Relaxed surfaces of RbNi2P2 (Cmcm)

Miller indices refer to the conventional cell with roughly a = 6.2 Å, b = 5.1 Å, c = 12.7 Å. A slab's termination, or an adsorbate's site, needn't be the most stable one. Unless it was free, the lattice is the bulk crystal's, which may come from another functional.

A (001) slab (8 Ni, 8 P and 4 Rb atoms), relaxed in r2SCAN:
20
Lattice="5.0765 0 0 0 6.2238 0 0 0 28.549" pbc="T T F"
Rb 3.539 0 8.243
P 0.937 0 10.327
P 3.468 3.112 10.258
Ni 2.542 1.263 11.134
Ni 5.073 1.856 11.103
Ni 5.073 4.368 11.103
Ni 2.542 4.961 11.134
P 4.15 0 11.935
P 1.605 3.112 11.91
Rb 1.533 0 14.293
Rb 4.071 3.112 14.256
P 4.143 0 16.639
P 1.612 3.112 16.614
Ni 2.534 1.256 17.446
Ni 0.003 1.849 17.415
Ni 0.003 4.375 17.415
Ni 2.534 4.968 17.446
P 3.476 3.112 18.222
P 0.929 0 18.291
Rb 1.001 3.112 20.306

A (001) slab (4 Ni, 4 P and 2 Rb atoms), relaxed in r2SCAN with the first 4 atoms held:
10
Lattice="4.0158 0 0 -0.8071 3.9339 0 0 0 26.201" pbc="T T F"
Ni 2.582 1.169 11.112
Ni 0.627 2.764 11.112
P 2.618 3.21 11.926
Rb 0.968 1.186 14.275
Rb 2.242 2.748 8.139
P 0.599 0.735 10.253
P 2.609 3.199 16.577
Ni 2.57 1.169 17.426
Ni 0.629 2.752 17.426
P 0.57 0.698 18.181
